Relaxed surfaces of Cu2MgZrS4 (I-4)

Miller indices refer to the conventional cell with roughly a = 5.5 Å, c = 10.9 Å. A slab's termination, or an adsorbate's site, needn't be the most stable one. Unless it was free, the lattice is the bulk crystal's, which may come from another functional.

A (101) slab (6 Cu, 3 Mg, 12 S and 3 Zr atoms), relaxed in r2SCAN with the first 10 atoms held:
24
Lattice="5.4402 0 0 -2.7201 6.2101 0 0 0 29.153" pbc="T T F"
Cu 2.72 2.509 11.872
S 4.086 0.704 12.391
Mg 0 5.019 13.095
S 1.463 3.166 13.711
Zr 0 1.318 14.317
S -1.366 5.632 15.021
Cu 2.72 3.827 15.54
S 3.977 1.979 16.146
Cu 2.72 0.127 16.762
S 1.366 4.531 17.281
S -1.198 3.169 7.563
Mg 3.084 1.406 8.591
S 1.533 5.571 8.717
Zr 0.07 3.795 9.423
S 1.322 1.795 10.175
Cu 2.672 6.154 10.6
S -1.459 4.363 11.294
Mg -0.025 2.659 17.934
S 1.397 0.777 18.558
Zr 2.718 5.087 19.222
S 3.936 3.046 19.889
Cu 3.069 0.826 19.98
Cu 0.014 4.419 20.554
S 1.552 5.723 21.27

A (100) slab (8 Cu, 4 Mg, 16 S and 4 Zr atoms), relaxed in r2SCAN:
32
Lattice="5.4402 0 0 0 11.1655 0 0 0 26.0863" pbc="T T F"
S 4.262 1.404 7.268
S 1.18 4.416 7.316
Zr 0.008 2.902 8.67
Cu 2.622 4.466 8.864
Mg 2.976 0.514 8.965
S 1.549 6.969 10.212
S 1.263 1.438 10.325
Cu 0.093 8.525 10.253
S 3.951 9.937 10.349
S 4.074 4.103 10.391
Cu 2.648 2.759 11.629
Mg 0.042 5.636 11.616
Cu 0.001 0.012 11.651
Zr 2.719 8.398 11.798
S 4.031 1.386 12.921
S 1.5 4.233 13.012
S 1.22 9.816 13.075
S 4.129 6.969 13.166
Zr 0.001 2.815 14.288
Cu 2.719 5.595 14.436
Mg 2.678 0.053 14.47
Cu 0.073 8.342 14.458
S 4.209 4.354 15.737
S 4.086 9.686 15.695
Cu 2.627 2.942 15.833
S 1.457 7.021 15.761
S 1.171 1.386 15.874
Mg 5.184 6.097 17.122
Cu 0.099 10.049 17.222
Zr 2.712 8.484 17.416
S 3.898 6.987 18.819
S 1.541 9.999 18.771

A (101) slab (12 Cu, 6 Mg, 24 S and 6 Zr atoms), relaxed in r2SCAN with the first 22 atoms held:
48
Lattice="6.7797 0 0 -2.4144 9.9663 0 0 0 29.6717" pbc="T T F"
S 2.4 0.546 11.774
S 4.583 5.529 11.774
Cu 1.207 2.441 12.391
Cu 3.39 7.424 12.391
S 5.785 1.914 12.909
S 1.188 6.897 12.909
Mg 4.597 3.926 13.613
Mg 0 8.909 13.613
S 2.313 3.329 14.23
S 4.496 8.312 14.23
Zr 5.804 0.427 14.836
Zr 1.207 5.41 14.836
S -1.073 4.93 15.54
S 1.11 9.913 15.54
Cu 2.414 1.912 16.059
Cu 4.597 6.895 16.059
S 0.217 1.502 16.665
S 2.4 6.485 16.665
Cu 5.804 3.397 17.281
Cu 1.207 8.38 17.281
S 3.603 2.87 17.8
S -0.994 7.853 17.8
S 1.197 0.694 7.881
S 3.321 5.695 8.102
Cu 3.069 1.413 8.562
Mg 0.354 2.662 8.937
S -0.168 7.251 9.221
S 4.812 2.342 9.311
Mg 2.186 7.331 9.372
Zr 3.487 4.321 9.985
Zr -1.136 9.3 9.967
S 3.328 8.988 10.645
S 1.153 4.023 10.688
Cu 4.575 0.958 11.186
Cu -0.026 6.02 11.16
Mg -2.12 9.873 18.544
Mg 2.49 4.894 18.584
S 2.367 9.311 19.019
S 0.152 4.34 19.057
Zr 3.608 1.375 19.79
Zr -1.033 6.376 19.801
Cu -0.409 2.714 20.443
S 3.466 6.066 20.443
S 1.25 1.074 20.465
Cu 1.858 7.724 20.481
Cu -0.489 9.107 21.122
S 4.63 2.275 21.656
S 0.139 7.178 21.77

A (112) slab (8 Cu, 4 Mg, 16 S and 4 Zr atoms), relaxed in r2SCAN with the first 8 atoms held:
32
Lattice="6.7797 0 0 0 7.6936 0 0 0 27.7906" pbc="T T F"
Mg 4.597 0 13.1
Zr 1.207 1.923 13.1
Cu 4.597 3.847 13.1
Cu 1.207 5.77 13.1
S 2.4 3.916 13.829
S 5.785 5.693 13.835
S 5.707 2 13.949
S 2.313 7.625 13.955
S 3.401 5.527 7.634
Zr 3.395 5.807 9.847
Mg 6.769 3.908 9.999
Cu 0.043 0.063 10.59
S 4.625 0.135 10.647
S 1.208 1.937 10.613
Cu 3.407 1.976 10.589
S 4.566 3.841 10.804
S 1.094 5.829 10.782
Cu 2.456 0.076 16.258
Cu 5.831 1.886 16.277
Mg 2.47 3.822 16.261
Zr 5.822 5.781 16.262
S 0.272 0.05 17.027
S 3.524 5.871 17.048
S 3.638 1.87 17.051
S 0.167 3.78 17.063
Cu 6.5 3.408 19.223
Cu 4.208 5.67 19.165
Mg 6.64 0.474 19.373
Zr 3.481 1.988 19.516
S 4.522 7.624 20.294
S 1.22 2.138 20.366
S 4.68 3.885 20.383
